Relaxed crystal structures

Zr4O4Se3S (R3), relaxed in r2SCAN:
{"group": "R3", "cell": {"a": 8.199, "c": 10.136}, "sites": [["Zr", "3a", 0, 0, 0.0764], ["Zr", "9b", 0.1148, 0.7334, 0.3037], ["S", "3a", 0, 0, 0.3282], ["Se", "9b", 0.9383, 0.378, 0.216], ["O", "3a", 0, 0, 0.6437], ["O", "9b", 0.7303, 0.9628, 0.1124]]}

La2Zr2O5SeS (Cmcm), relaxed in r2SCAN:
{"group": "Cmcm", "cell": {"a": 5.744, "b": 24.565, "c": 5.743}, "sites": [["La", "4c", 0, 0.5812, 0.25], ["La", "4c", 0, 0.9164, 0.25], ["Zr", "4c", 0, 0.3301, 0.25], ["Zr", "4c", 0, 0.1712, 0.25], ["O", "16h", 0.2504, 0.3512, -0.0008], ["O", "4c", 0, 0.2506, 0.25], ["S", "4c", 0, 0.4519, 0.25], ["Se", "4c", 0, 0.0437, 0.25]]}

La2Zr2O5SeS (I4mm), relaxed in r2SCAN:
{"group": "I4mm", "cell": {"a": 4.06, "c": 24.596}, "sites": [["La", "2a", 0, 0, 0.333], ["La", "2a", 0, 0, 0.6679], ["Zr", "2a", 0, 0, 0.0805], ["Zr", "2a", 0, 0, 0.9218], ["O", "4b", 0, 0.5, 0.1016], ["O", "4b", 0, 0.5, 0.8993], ["O", "2a", 0, 0, 0.0007], ["S", "2a", 0, 0, 0.2019], ["Se", "2a", 0, 0, 0.7941]]}

Sm2Zr2O5S2 (I4/mmm), relaxed in r2SCAN:
{"group": "I4/mmm", "cell": {"a": 3.965, "c": 23.966}, "sites": [["Sm", "4e", 0, 0, 0.328], ["Zr", "4e", 0, 0, 0.0817], ["O", "8g", 0, 0.5, 0.1063], ["O", "2a", 0, 0, 0], ["S", "4e", 0, 0, 0.2065]]}

Sm2Zr2O5SeS (I4mm), relaxed in r2SCAN:
{"group": "I4mm", "cell": {"a": 3.983, "c": 24.307}, "sites": [["Sm", "2a", 0, 0, 0.3317], ["Sm", "2a", 0, 0, 0.6693], ["Zr", "2a", 0, 0, 0.0818], ["Zr", "2a", 0, 0, 0.9208], ["O", "4b", 0, 0.5, 0.1051], ["O", "4b", 0, 0.5, 0.8964], ["O", "2a", 0, 0, 0.001], ["S", "2a", 0, 0, 0.2047], ["Se", "2a", 0, 0, 0.7925]]}

Sm2Zr2O5SeS (P4/nmm), relaxed in r2SCAN:
{"group": "P4/nmm", "origin": 2, "cell": {"a": 3.983, "c": 24.289}, "sites": [["Sm", "2c", 0.25, 0.25, 0.9232], ["Sm", "2c", 0.25, 0.25, 0.5853], ["Zr", "2c", 0.25, 0.25, 0.165], ["Zr", "2c", 0.25, 0.25, 0.3262], ["O", "4f", 0.75, 0.25, 0.1412], ["O", "4f", 0.75, 0.25, 0.3501], ["O", "2c", 0.25, 0.25, 0.2456], ["S", "2c", 0.25, 0.25, 0.0428], ["Se", "2c", 0.25, 0.25, 0.4554]]}

Sm2Zr2O5SeS (C2/m), relaxed in r2SCAN:
{"group": "C2/m", "cell": {"a": 24.61, "b": 3.982, "c": 7.969, "beta": 99.3}, "sites": [["Sm", "4i", 0.6702, 0, 0.0801], ["Sm", "4i", 0.6679, 0, 0.5878], ["Zr", "4i", 0.0803, 0, 0.7909], ["Zr", "4i", 0.0808, 0, 0.2895], ["O", "4i", -0.0001, 0, 0.7508], ["O", "4i", 0.1045, 0, 0.0515], ["O", "4i", 0.1044, 0, 0.5529], ["O", "4i", 0.6045, 0, 0.8022], ["O", "4i", 0.6044, 0, 0.3027], ["S", "4i", 0.2049, 0, 0.8537], ["Se", "4i", 0.2077, 0, 0.3521]]}
